Relaxed structures from a DFT study of interstitial H near the interface of HfO2/SiO2 on Si0.5Ge0.5(001) strained to Si

They can include metastable forms and reference structures, such as a clean host or a free molecule. Learned potentials proposed many of the starting structures, and made any amorphous part.

A periodic cell (Ge40H5Hf33O130Si82, net moment 1 μB), relaxed in r2SCAN:
290
Lattice="10.8885 0 0 0 10.8885 0 1.0953 -0.3708 38.3968" pbc="T T T"
O 8.306 8.105 0.047
Si 9.453 9.254 0.135
Si 4.025 3.843 0.155
Si 1.962 7.034 0.24
Si 4.03 9.418 0.229
Si 1.589 1.722 0.26
Si 7.206 6.949 0.34
Si 7.474 1.788 0.427
Si 9.109 3.599 0.438
Si 0.193 8.091 1.439
Si 2.824 0.075 1.494
Si 5.633 2.732 1.54
Ge 5.596 8.204 1.533
Si 8.466 0.022 1.57
Si 3.014 5.464 1.575
Ge 0.071 2.781 1.671
Si 8.295 5.393 1.683
Si 4.242 1.365 2.911
Si 9.75 6.773 2.935
Ge 1.528 9.503 2.88
Ge 7.006 9.58 2.944
Ge 1.542 4.178 2.983
Ge 4.306 6.814 3.021
Ge 9.747 1.301 3.096
Ge 6.907 4.074 3.06
Si 5.576 0.007 4.345
Si 2.908 2.728 4.317
Si 8.371 8.148 4.306
Si 2.91 8.202 4.347
Si 8.346 2.717 4.403
Si 0.158 5.479 4.413
Ge 5.612 5.46 4.511
Ge 0.247 10.825 4.458
Ge 6.983 1.338 5.748
Ge 1.601 1.395 5.814
Ge 4.177 4.066 5.824
Si 9.694 4.084 5.774
Ge 1.572 6.828 5.756
Ge 7.048 6.854 5.832
Si 4.26 9.525 5.759
Ge 9.669 9.483 5.792
Si 2.939 -0.027 7.185
Si 8.347 0.006 7.185
Ge 5.623 2.7 7.197
Si 11.008 2.715 7.177
Si 8.38 5.429 7.211
Si 2.877 5.482 7.225
Ge 11.072 8.148 7.225
Si 5.596 8.183 7.202
Ge 1.454 4.117 8.544
Ge 4.279 1.302 8.601
Si 9.689 1.344 8.581
Ge 6.986 4.096 8.616
Si 4.26 6.806 8.597
Ge 9.68 6.805 8.649
Ge 7.019 9.519 8.588
Ge 1.548 9.556 8.618
H 4.107 3.995 8.886
Si 3.172 3.038 9.785
Si 11.049 0.036 10.003
Si 8.343 2.694 9.987
Si 5.58 5.441 10.016
Si 2.942 8.177 9.987
Ge 5.678 -0.002 10.052
Ge 11.05 5.44 10.079
Si 8.37 8.213 10.054
Ge 1.681 1.507 11.113
Ge 9.621 4.061 11.431
Ge 1.594 6.847 11.433
Ge 6.976 6.806 11.384
Ge 4.292 9.514 11.427
Si 9.709 9.572 11.442
Ge 7.024 1.393 11.508
Si 4.328 4.148 11.538
Si 2.912 0.137 12.626
Ge 11.096 2.615 12.676
Si 8.305 5.478 12.846
Si 11.065 8.201 12.809
Si 8.346 -0.04 12.922
Si 5.636 2.756 12.926
Si 2.973 5.522 12.868
Ge 5.678 8.173 12.926
Ge 1.537 4.074 14.023
Ge 1.631 9.634 14.026
Si 4.244 1.318 14.164
Ge 9.764 1.309 14.243
Si 9.706 6.831 14.177
Ge 6.982 4.131 14.344
Ge 4.205 6.902 14.396
Ge 7.035 9.537 14.482
Si 2.638 2.52 15.383
Si 10.908 5.23 15.371
Si 0.55 0.202 15.522
Si 8.725 2.988 15.515
Si 3.269 8.819 15.542
Si 5.062 10.461 15.533
Si 5.844 5.787 15.671
Si 8.265 7.844 15.779
O 1.572 1.406 15.939
O 9.831 4.119 15.987
O 7.058 6.793 16.092
H 0.781 5.879 16.46
O 3.102 3.312 16.728
O 8.194 2.207 16.848
H 5.315 0.055 16.922
O 11.206 10.276 16.93
O 2.497 8.695 17.013
O 5.127 5.437 17.088
O 8.953 8.073 17.261
Si 1.294 9.377 17.885
O 6.506 3.571 18.233
Si 7.884 2.728 18.348
Si 2.62 3.371 18.273
O 10.059 5.907 18.332
O 1.098 3.974 18.386
Si 5.332 4.655 18.475
Si 9.814 7.497 18.522
O 11.248 8.244 18.56
O 9.258 3.466 18.837
O 2.702 1.887 18.885
O 3.847 4.197 18.973
Si 10.537 4.488 18.976
O 1.976 10.257 19.058
O 7.466 1.513 19.303
O 5.957 5.582 19.646
Si 2.094 0.77 19.864
O 9.024 7.745 19.95
O 0.597 1.305 20.23
O 6.695 10.079 20.313
O 10.77 4.733 20.548
Si 7.559 0.554 20.586
O 9.158 0.271 20.763
O 2.965 0.599 21.209
Si 6.415 5.191 21.151
Si 10.416 1.046 21.388
O 7.863 4.535 21.408
Si 9.226 7.997 21.545
Hf 6.029 8.807 21.644
O 5.317 4.153 21.781
O 6.414 6.665 21.85
O 10.4 8.956 21.902
O 7.106 1.216 21.98
O 3.288 5.761 21.992
O 10.056 2.426 22.237
Hf 9.752 4.474 22.154
O 4.177 8.237 22.21
O 9.351 6.587 22.4
O 7.89 8.579 22.38
O 2.876 3.15 22.505
Si 3.918 4.369 22.528
O 1.579 7.698 22.477
O 11.065 0.285 22.666
Si 3.044 7.189 22.697
O 5.422 10.283 22.906
Hf 3.176 1.04 23.124
Hf 0.72 9.236 23.447
O 11.323 4.823 23.474
O 2.61 9.959 23.615
Hf 7.615 6.645 23.663
Hf 6.606 0.855 23.867
O 4.932 1.965 23.915
O 1.614 1.816 24.065
O 6.501 5.016 24.147
O 3.868 4.607 24.184
Hf 10.46 1.542 24.289
O 8.435 1.986 24.337
O 8.89 4.872 24.277
O 3.376 7.213 24.373
O 5.911 7.624 24.37
Hf 1.873 3.832 24.503
Hf 4.466 9.198 24.453
O 11.492 7.831 24.984
Hf 10.46 6.036 25.064
O 8.763 7.459 25.117
O 10.661 10.601 25.06
O 6.247 10.152 25.221
Hf 7.532 3.612 25.339
Hf 5.07 5.931 25.311
O 3.742 0.341 25.383
O 11.024 3.08 25.585
O 1.409 5.483 25.797
O 6.609 1.675 25.877
Hf 4.571 2.204 26.052
O 2.744 3.012 26.227
O 5.617 4.017 26.256
Hf 2.184 7.321 26.336
O 3.743 8.776 26.356
O 6.73 6.274 26.649
O 3.789 6.028 26.834
O 9.817 5.996 26.937
O 8.629 9.771 26.851
Hf 6.844 -0.245 27.086
Hf 8.326 7.588 27.111
Hf 10.548 10.42 27.114
O 1.481 0.776 27.172
O 8.025 3.759 27.232
O 1.307 9.12 27.194
Hf 3.046 10.476 27.229
O 9.949 1.453 27.355
Hf 0.964 2.716 27.482
O 4.718 0.888 27.678
O 6.521 8.814 27.882
Hf 6.536 4.915 28.216
O 9.999 7.945 28.348
O 1.971 6.905 28.397
O 7.294 1.132 28.519
O 10.416 3.913 28.528
O 2.266 3.791 28.643
Hf 8.903 2.494 28.702
O 4.931 3.664 28.773
Hf 3.404 5.472 28.816
O 8.049 6.172 28.874
Hf 9.98 5.853 29.077
O 5.25 6.384 29.172
O 2.795 9.722 29.191
O 10.646 10.334 29.198
Hf 0.859 8.511 29.303
Hf 5.625 1.88 29.528
O 0.95 1.866 29.668
O 7.324 3.468 29.727
Hf 5.791 8.324 29.712
O 5.437 10.481 29.983
O 3.755 1.505 30.218
O 11.094 6.935 30.439
Hf 2.383 2.967 30.521
O 9.304 1.88 30.596
O 2.934 5.111 30.703
O 7.407 8.197 30.691
Hf 3.634 10.36 30.842
Hf 10.924 0.489 30.908
O 9.559 4.665 31.058
O 4.427 8.465 31.209
O 0.939 9.359 31.212
O 5.873 2.505 31.561
Hf 7.952 3.241 31.717
O 1.971 0.854 31.92
O 1.078 3.687 31.969
Si 10.599 4.5 32.275
Si 7.733 8.399 32.26
O 3.522 3.376 32.393
O 7.096 4.925 32.396
O 9.193 7.836 32.528
Hf 11.185 7.865 32.465
O 9.902 0.09 32.597
O 2.414 7.21 32.581
O 7.483 9.947 32.629
Si 4.853 2.599 32.836
Hf 2.534 5.181 32.778
O 7.824 1.7 32.947
O 11.255 5.809 32.944
O 3.235 9.834 33.017
O 6.52 7.586 33.077
Si 8.428 0.241 33.239
O 4.284 1.113 33.205
Si 2.771 0.472 33.308
O 4.744 5.939 33.26
Hf 4.076 7.948 33.279
O 9.78 3.574 33.37
Si 6.394 5.933 33.41
O 5.457 3.318 34.17
O 11.213 8.715 34.258
O 1.941 0.771 34.624
O 2.458 5.19 34.74
O 7.202 5.832 34.825
O 8.28 0.059 34.863
Si 9.998 3.425 35.034
O 3.436 7.607 35.137
O 11.522 2.871 35.382
O 3.499 2.534 35.644
O 8.798 2.505 35.569
O 9.664 4.909 35.565
O 9.275 7.459 35.567
Si 5.126 2.792 35.696
Si 10.773 8.13 35.688
O 6.207 1.56 35.828
Si 1.97 1.946 35.752
Si 8.509 6.046 35.779
Si 2.46 6.443 35.759
Si 7.82 1.236 35.87
O 11.841 6.97 36.048
O 5.459 3.787 36.949
O 10.831 9.205 36.938
O 1.88 1.24 37.208
O 2.882 5.87 37.224
O 7.905 5.944 37.283
O 8.151 0.772 37.372
H 5.729 9.594 37.381
H 10.67 3.649 37.499
O 4.006 7.926 38.211
O 3.939 2.354 38.388

A periodic cell (Ge40H5Hf33O130Si82, charge -1), relaxed in r2SCAN:
290
Lattice="10.8885 0 0 0 10.8885 0 1.0953 -0.3708 38.3968" pbc="T T T"
O 8.35 8.098 0.022
Si 9.498 9.248 0.139
Si 4.059 3.835 0.166
Si 2.051 7.056 0.227
Si 4.088 9.439 0.236
Si 1.614 1.725 0.276
Si 7.242 6.955 0.348
Si 7.511 1.77 0.427
Si 9.135 3.587 0.433
Si 0.27 8.087 1.399
Si 2.849 0.072 1.499
Si 5.662 2.7 1.526
Ge 5.643 8.221 1.541
Si 8.518 0.019 1.574
Si 3.072 5.477 1.58
Ge 0.096 2.789 1.683
Si 8.331 5.388 1.671
Si 4.269 1.362 2.916
Si 9.835 6.767 2.874
Ge 1.547 9.506 2.89
Ge 6.934 4.054 3.039
Ge 1.588 4.19 2.981
Ge 4.354 6.839 3.039
Ge 7.058 9.587 2.952
Ge 9.776 1.306 3.118
Si 8.509 8.161 4.207
Si 5.592 -0.006 4.341
Si 2.939 2.739 4.311
Si 8.361 2.717 4.414
Si 0.182 5.473 4.401
Si 2.93 8.211 4.35
Ge 0.285 -0.043 4.476
Ge 5.666 5.452 4.479
Ge 7.332 6.706 5.633
Ge 6.968 1.349 5.76
Ge 1.638 1.425 5.844
Ge 4.203 4.098 5.81
Si 9.738 4.068 5.783
Ge 1.566 6.844 5.761
Ge 9.684 9.499 5.794
Si 4.214 9.59 5.767
H 6.365 7.645 6.597
Si 2.961 0.012 7.222
Si 8.33 0.006 7.171
Ge 5.61 2.733 7.198
Si 11.041 2.722 7.186
Si 8.462 5.389 7.212
Si 2.883 5.494 7.2
Ge 11.073 8.168 7.226
Si 5.245 8.494 7.518
Si 9.659 1.368 8.569
Ge 1.519 4.124 8.579
Ge 6.981 4.132 8.603
Ge 1.555 9.575 8.622
Ge 4.254 1.393 8.657
Si 4.168 6.808 8.661
Ge 9.682 6.825 8.656
Ge 6.981 9.616 8.652
Si 10.959 -0.01 9.965
Si 8.321 2.717 9.973
Si 2.917 2.829 9.997
Si 5.56 5.455 9.996
Si 2.894 8.189 10.02
Si 8.323 8.214 10.031
Ge 5.664 0.09 10.103
Ge 11.067 5.469 10.075
Ge 1.515 1.38 11.235
Ge 9.604 4.089 11.407
Ge 6.935 6.824 11.389
Ge 4.276 9.537 11.424
Si 4.258 4.139 11.466
Ge 1.537 6.899 11.482
Si 9.637 9.566 11.455
Ge 7.017 1.458 11.553
Si 2.889 0.102 12.654
Ge 11.02 2.657 12.708
Si 2.934 5.532 12.837
Si 8.27 5.486 12.813
Si 10.984 8.22 12.84
Si 8.308 -0.02 12.933
Si 5.58 2.795 12.912
Ge 5.639 8.19 12.923
Ge 1.514 4.093 14.031
Ge 1.573 9.635 14.055
Si 4.206 1.336 14.163
Si 9.633 6.842 14.187
Ge 9.72 1.314 14.272
Ge 6.934 4.167 14.33
Ge 4.171 6.896 14.389
Ge 6.999 9.552 14.488
Si 2.606 2.529 15.382
Si 10.857 5.246 15.356
Si 0.516 0.22 15.539
Si 8.67 3.012 15.496
Si 3.229 8.808 15.532
Si 5.013 10.459 15.522
Si 5.81 5.805 15.672
Si 8.211 7.858 15.786
O 1.539 1.426 15.964
O 9.783 4.133 15.985
O 6.99 6.834 16.14
H 0.722 5.898 16.452
O 3.087 3.318 16.731
O 8.124 2.249 16.838
H 5.245 0.048 16.919
O 2.466 8.689 17.019
O 11.181 10.298 16.958
O 5.106 5.409 17.09
O 8.922 8.083 17.271
Si 1.272 9.38 17.886
Si 2.597 3.376 18.267
O 6.464 3.557 18.323
O 10.031 5.913 18.345
Si 7.855 2.732 18.35
O 1.07 3.972 18.383
Si 5.296 4.66 18.489
Si 9.788 7.506 18.518
O 11.221 8.253 18.573
O 9.233 3.468 18.84
O 2.685 1.893 18.889
O 3.808 4.211 18.989
Si 10.513 4.489 18.966
O 1.964 10.25 19.068
O 7.486 1.483 19.286
O 5.917 5.608 19.655
Si 2.082 0.768 19.857
O 9.004 7.749 19.959
O 0.586 1.303 20.234
O 6.693 10.071 20.317
O 10.755 4.725 20.543
Si 7.558 0.547 20.581
O 9.151 0.256 20.786
Si 6.404 5.194 21.143
O 2.955 0.602 21.207
Si 10.411 1.041 21.392
O 7.853 4.54 21.4
Si 9.218 7.995 21.548
Hf 6.028 8.797 21.639
O 5.314 4.151 21.782
O 6.41 6.662 21.859
O 10.393 8.951 21.915
O 7.095 1.219 21.971
O 3.284 5.76 21.994
Hf 9.744 4.47 22.146
O 10.05 2.421 22.243
O 4.175 8.234 22.22
O 9.347 6.583 22.405
O 7.883 8.575 22.39
O 2.872 3.149 22.507
Si 3.915 4.367 22.526
O 1.577 7.696 22.481
O 11.068 0.282 22.669
Si 3.041 7.186 22.701
O 5.421 10.277 22.903
Hf 3.173 1.036 23.116
O 11.318 4.816 23.472
Hf 0.718 9.235 23.451
O 2.61 9.957 23.616
Hf 7.613 6.638 23.666
Hf 6.605 0.852 23.859
O 4.929 1.96 23.912
O 1.615 1.811 24.066
O 6.499 5.008 24.147
O 3.866 4.604 24.183
Hf 10.46 1.539 24.291
O 8.434 1.98 24.336
O 8.887 4.868 24.282
O 3.374 7.208 24.376
O 5.909 7.617 24.378
Hf 1.871 3.827 24.5
Hf 4.467 9.194 24.451
O 11.492 7.828 24.988
Hf 10.46 6.032 25.06
O 8.764 7.456 25.117
O 10.661 10.597 25.062
O 6.252 10.147 25.215
Hf 7.532 3.607 25.338
Hf 5.07 5.923 25.313
O 3.748 0.333 25.384
O 11.027 3.074 25.587
O 1.41 5.48 25.793
O 6.608 1.67 25.873
Hf 4.572 2.196 26.049
O 2.746 3.007 26.224
O 5.618 4.009 26.257
Hf 2.187 7.315 26.335
O 3.747 8.77 26.356
O 6.736 6.265 26.648
O 3.79 6.022 26.833
O 9.823 5.993 26.935
O 8.633 9.767 26.851
Hf 6.847 -0.247 27.081
Hf 8.331 7.583 27.112
Hf 10.553 10.414 27.116
O 1.487 0.769 27.169
O 8.03 3.753 27.229
O 1.312 9.115 27.195
Hf 3.051 10.469 27.232
O 9.957 1.447 27.355
Hf 0.973 2.71 27.485
O 4.725 0.881 27.676
O 6.524 8.811 27.876
Hf 6.544 4.908 28.218
O 10.004 7.943 28.347
O 1.981 6.902 28.396
O 7.302 1.129 28.513
O 10.424 3.909 28.523
O 2.276 3.789 28.64
Hf 8.912 2.49 28.702
O 4.941 3.66 28.777
Hf 3.412 5.468 28.819
O 8.056 6.167 28.873
Hf 9.989 5.848 29.079
O 5.26 6.381 29.168
O 2.803 9.72 29.192
O 10.654 10.33 29.198
Hf 0.866 8.506 29.305
Hf 5.636 1.875 29.533
O 0.964 1.862 29.663
O 7.337 3.465 29.726
Hf 5.801 8.321 29.71
O 5.451 10.481 29.982
O 3.765 1.501 30.213
O 11.106 6.926 30.433
Hf 2.395 2.964 30.522
O 9.319 1.876 30.591
O 2.947 5.103 30.702
O 7.418 8.19 30.684
Hf 3.647 10.359 30.844
Hf 10.939 0.484 30.909
O 9.575 4.662 31.054
O 4.437 8.463 31.2
O 0.949 9.353 31.21
O 5.884 2.503 31.558
Hf 7.966 3.239 31.721
O 1.982 0.849 31.918
O 1.09 3.68 31.967
Si 10.611 4.494 32.275
Si 7.748 8.392 32.254
O 3.536 3.37 32.392
O 7.11 4.923 32.391
O 9.21 7.832 32.515
Hf 11.203 7.86 32.474
O 9.916 0.086 32.591
O 2.431 7.201 32.572
O 7.499 9.941 32.614
Si 4.867 2.592 32.839
Hf 2.549 5.174 32.786
O 7.836 1.69 32.932
O 11.271 5.802 32.941
O 3.245 9.827 33.008
O 6.536 7.582 33.07
Si 8.441 0.234 33.235
O 4.298 1.101 33.187
Si 2.783 0.465 33.309
O 4.762 5.934 33.257
Hf 4.092 7.941 33.278
O 9.79 3.57 33.364
Si 6.412 5.928 33.414
O 5.478 3.305 34.169
O 11.233 8.709 34.255
O 1.959 0.762 34.625
O 2.481 5.19 34.738
O 7.224 5.83 34.821
O 8.292 0.048 34.852
Si 10.016 3.417 35.036
O 3.45 7.609 35.122
O 11.544 2.864 35.363
O 8.813 2.492 35.549
O 9.299 7.453 35.549
O 3.521 2.524 35.627
O 9.679 4.902 35.558
Si 5.149 2.782 35.704
Si 10.795 8.126 35.694
O 6.229 1.546 35.821
Si 1.992 1.938 35.759
Si 8.53 6.045 35.786
Si 2.485 6.441 35.766
Si 7.842 1.221 35.874
O 11.862 6.96 36.037
O 5.487 3.778 36.945
O 10.861 9.205 36.929
O 1.903 1.24 37.211
O 2.933 5.878 37.215
O 7.925 5.954 37.283
O 8.194 0.753 37.361
H 5.804 9.649 37.409
H 10.698 3.619 37.487
O 4.109 7.925 38.149
O 3.951 2.37 38.373

A periodic cell (Ge40H5Hf33O130Si82, charge -1), relaxed in r2SCAN:
290
Lattice="10.8885 0 0 0 10.8885 0 1.0953 -0.3708 38.3968" pbc="T T T"
O 8.332 8.137 0.016
Si 4.046 3.88 0.146
Si 9.482 9.284 0.129
Si 2.005 7.07 0.232
Si 4.068 9.447 0.22
Si 1.615 1.753 0.265
Si 7.236 6.982 0.343
Si 7.505 1.823 0.42
Si 9.144 3.627 0.429
Si 0.237 8.12 1.409
Si 2.854 0.101 1.479
Si 5.664 2.781 1.51
Ge 5.63 8.24 1.533
Si 8.502 0.06 1.556
Si 3.046 5.501 1.573
Ge 0.1 2.812 1.678
Si 8.336 5.424 1.668
Si 4.273 1.418 2.876
Si 9.815 6.795 2.905
Ge 1.56 9.524 2.874
Ge 7.051 9.622 2.935
Ge 6.944 4.104 3.049
Ge 1.581 4.211 2.988
Ge 4.341 6.849 3.026
Ge 9.771 1.329 3.107
Si 8.46 8.188 4.248
Si 5.615 0.086 4.297
Si 2.944 2.757 4.314
Si 2.944 8.234 4.349
Ge 0.279 -0.043 4.447
Si 8.369 2.75 4.41
Si 0.201 5.508 4.416
Ge 5.659 5.498 4.498
Ge 7.159 6.896 5.746
Si 4.297 9.632 5.693
Ge 1.623 1.418 5.806
Ge 6.998 1.377 5.768
Ge 4.215 4.107 5.812
Si 9.731 4.103 5.781
Ge 1.605 6.861 5.778
Ge 9.701 9.511 5.798
Si 5.744 8.324 6.985
Si 2.98 0.031 7.179
Si 8.352 0.014 7.183
Ge 5.636 2.749 7.205
Si 11.008 2.688 7.172
Si 2.858 5.444 7.216
Si 8.42 5.473 7.182
Ge 0.208 8.175 7.233
H 4.84 7.355 7.698
Si 9.68 1.336 8.584
Ge 4.27 1.388 8.643
Ge 1.503 4.059 8.561
Ge 7.041 4.133 8.6
Ge 7.015 9.539 8.59
Ge 1.605 9.576 8.612
Ge 9.71 6.81 8.659
Si 3.737 6.258 9.187
Ge 5.67 0.021 10.043
Si 11.011 -0.023 9.976
Si 8.35 2.695 9.98
Si 2.946 2.824 9.995
Si 8.35 8.195 10.036
Si 5.65 5.389 10.066
Ge 11.099 5.443 10.068
Si 2.906 8.194 10.054
Ge 1.558 1.372 11.248
Ge 9.624 4.079 11.415
Ge 6.982 6.811 11.417
Ge 4.298 9.527 11.441
Ge 7.017 1.401 11.516
Si 4.307 4.095 11.468
Ge 1.533 6.898 11.482
Si 9.665 9.546 11.461
Si 2.922 0.09 12.68
Ge 11.047 2.644 12.712
Si 2.963 5.516 12.789
Si 8.301 5.465 12.845
Si 8.319 -0.044 12.918
Si 5.596 2.714 12.932
Ge 5.654 8.159 12.931
Si 10.98 8.2 12.875
Ge 1.558 4.083 14.018
Ge 1.599 9.612 14.062
Si 4.239 1.288 14.218
Si 9.659 6.811 14.226
Ge 9.737 1.286 14.258
Ge 6.963 4.115 14.333
Ge 4.175 6.849 14.384
Ge 7.018 9.52 14.488
Si 2.626 2.512 15.386
Si 10.904 5.214 15.368
Si 0.538 0.203 15.532
Si 8.707 2.982 15.501
Si 3.245 8.764 15.538
Si 5.033 10.402 15.554
Si 5.822 5.764 15.662
Si 8.218 7.823 15.793
O 1.528 1.435 15.96
O 9.835 4.089 15.989
O 6.989 6.805 16.139
H 0.77 5.849 16.473
O 3.089 3.309 16.736
O 8.162 2.221 16.846
H 5.275 -0.031 16.956
O 2.475 8.655 17.024
O 11.202 10.282 16.953
O 5.108 5.381 17.081
O 8.914 8.066 17.282
Si 1.283 9.359 17.883
Si 7.874 2.718 18.35
Si 2.608 3.359 18.274
O 6.487 3.548 18.306
O 10.038 5.898 18.344
O 1.085 3.959 18.404
Si 5.31 4.639 18.482
Si 9.791 7.491 18.521
O 11.223 8.239 18.573
O 2.693 1.872 18.888
O 9.247 3.453 18.854
O 3.827 4.184 18.994
Si 10.524 4.479 18.973
O 1.974 10.229 19.069
O 7.487 1.479 19.293
O 5.927 5.59 19.648
Si 2.086 0.749 19.855
O 9.01 7.733 19.964
O 0.589 1.285 20.229
O 6.695 10.064 20.319
O 10.758 4.728 20.55
Si 7.56 0.54 20.584
O 9.152 0.248 20.79
Si 6.403 5.187 21.142
O 2.955 0.591 21.209
Si 10.415 1.033 21.39
O 7.852 4.535 21.409
Si 9.219 7.987 21.551
Hf 6.026 8.791 21.639
O 5.312 4.146 21.783
O 6.405 6.656 21.855
O 10.389 8.949 21.92
O 7.096 1.213 21.973
O 3.281 5.756 21.996
Hf 9.743 4.465 22.147
O 10.054 2.415 22.239
O 4.172 8.232 22.22
O 9.349 6.578 22.412
O 7.881 8.566 22.389
O 2.868 3.146 22.506
Si 3.913 4.363 22.526
O 1.574 7.692 22.482
O 11.074 0.28 22.67
Si 3.038 7.183 22.701
O 5.422 10.272 22.903
Hf 3.168 1.034 23.116
O 11.315 4.814 23.474
Hf 0.716 9.233 23.452
O 2.609 9.954 23.618
Hf 7.609 6.634 23.663
Hf 6.602 0.849 23.858
O 4.926 1.957 23.908
O 1.613 1.811 24.069
O 6.494 5.006 24.149
O 3.864 4.599 24.184
Hf 10.458 1.538 24.288
O 8.432 1.979 24.335
O 8.884 4.866 24.285
O 3.371 7.205 24.376
O 5.906 7.614 24.374
Hf 4.465 9.191 24.45
Hf 1.867 3.827 24.5
O 11.488 7.829 24.989
Hf 10.456 6.033 25.058
O 8.758 7.457 25.115
O 10.657 10.598 25.061
O 6.245 10.148 25.218
Hf 7.529 3.606 25.338
Hf 5.066 5.923 25.311
O 3.742 0.336 25.383
O 11.023 3.074 25.587
O 1.405 5.481 25.794
O 6.604 1.671 25.872
Hf 4.567 2.199 26.043
O 2.742 3.009 26.227
O 5.614 4.011 26.26
Hf 2.182 7.317 26.335
O 3.742 8.773 26.355
O 6.728 6.272 26.648
O 3.786 6.024 26.833
O 8.626 9.772 26.849
O 9.818 5.998 26.934
Hf 6.841 -0.242 27.081
Hf 8.325 7.588 27.108
Hf 10.546 10.417 27.116
O 1.48 0.773 27.17
O 8.025 3.758 27.228
O 1.308 9.12 27.193
Hf 3.046 10.474 27.227
O 9.95 1.451 27.356
Hf 0.967 2.714 27.484
O 4.718 0.89 27.675
O 6.517 8.817 27.877
Hf 6.539 4.916 28.216
O 10.001 7.951 28.341
O 1.975 6.907 28.395
O 7.294 1.136 28.514
O 10.419 3.915 28.522
O 2.268 3.795 28.64
Hf 8.906 2.496 28.7
O 4.933 3.672 28.781
Hf 3.409 5.474 28.818
O 8.051 6.176 28.871
Hf 9.984 5.856 29.074
O 5.255 6.39 29.169
O 2.798 9.725 29.19
O 10.647 10.336 29.198
Hf 0.862 8.514 29.302
Hf 5.628 1.883 29.529
O 0.956 1.869 29.663
O 7.33 3.474 29.724
Hf 5.794 8.329 29.71
O 5.442 10.49 29.982
O 3.757 1.509 30.212
O 11.099 6.937 30.431
Hf 2.387 2.973 30.521
O 9.312 1.886 30.592
O 2.937 5.114 30.701
O 7.412 8.206 30.683
Hf 3.638 10.367 30.841
Hf 10.93 0.493 30.908
O 9.567 4.674 31.048
O 4.429 8.472 31.2
O 0.945 9.363 31.208
O 5.876 2.515 31.554
Hf 7.959 3.25 31.717
O 1.975 0.86 31.918
O 1.081 3.69 31.965
Si 10.603 4.506 32.269
Si 7.741 8.405 32.254
O 3.526 3.381 32.389
O 7.104 4.936 32.389
O 9.202 7.843 32.514
Hf 11.195 7.871 32.469
O 9.907 0.099 32.594
O 2.423 7.213 32.573
O 7.492 9.953 32.621
Si 4.859 2.604 32.833
Hf 2.54 5.186 32.783
O 7.827 1.704 32.932
O 11.263 5.814 32.937
O 3.24 9.839 33.009
O 6.528 7.594 33.068
Si 8.432 0.249 33.238
O 4.292 1.115 33.188
Si 2.777 0.477 33.308
O 4.755 5.946 33.256
Hf 4.085 7.953 33.277
O 9.779 3.585 33.359
Si 6.405 5.941 33.411
O 5.47 3.325 34.159
O 11.224 8.729 34.247
O 1.952 0.778 34.623
O 2.471 5.205 34.737
O 7.217 5.846 34.82
O 8.28 0.071 34.857
Si 10.006 3.438 35.03
O 3.443 7.621 35.124
O 11.532 2.881 35.357
O 8.802 2.518 35.547
O 9.289 7.475 35.545
O 3.509 2.55 35.618
O 9.674 4.924 35.55
Si 5.136 2.81 35.694
Si 10.786 8.148 35.686
O 6.215 1.575 35.822
Si 1.982 1.959 35.751
Si 8.524 6.065 35.781
Si 2.472 6.457 35.762
Si 7.828 1.249 35.871
O 11.85 6.98 36.029
O 5.47 3.82 36.926
O 10.855 9.229 36.92
O 1.897 1.267 37.206
O 2.906 5.894 37.217
O 7.925 5.972 37.281
O 8.177 0.792 37.364
H 5.775 9.629 37.377
H 10.711 3.661 37.485
O 4.062 7.944 38.17
O 3.955 2.394 38.36
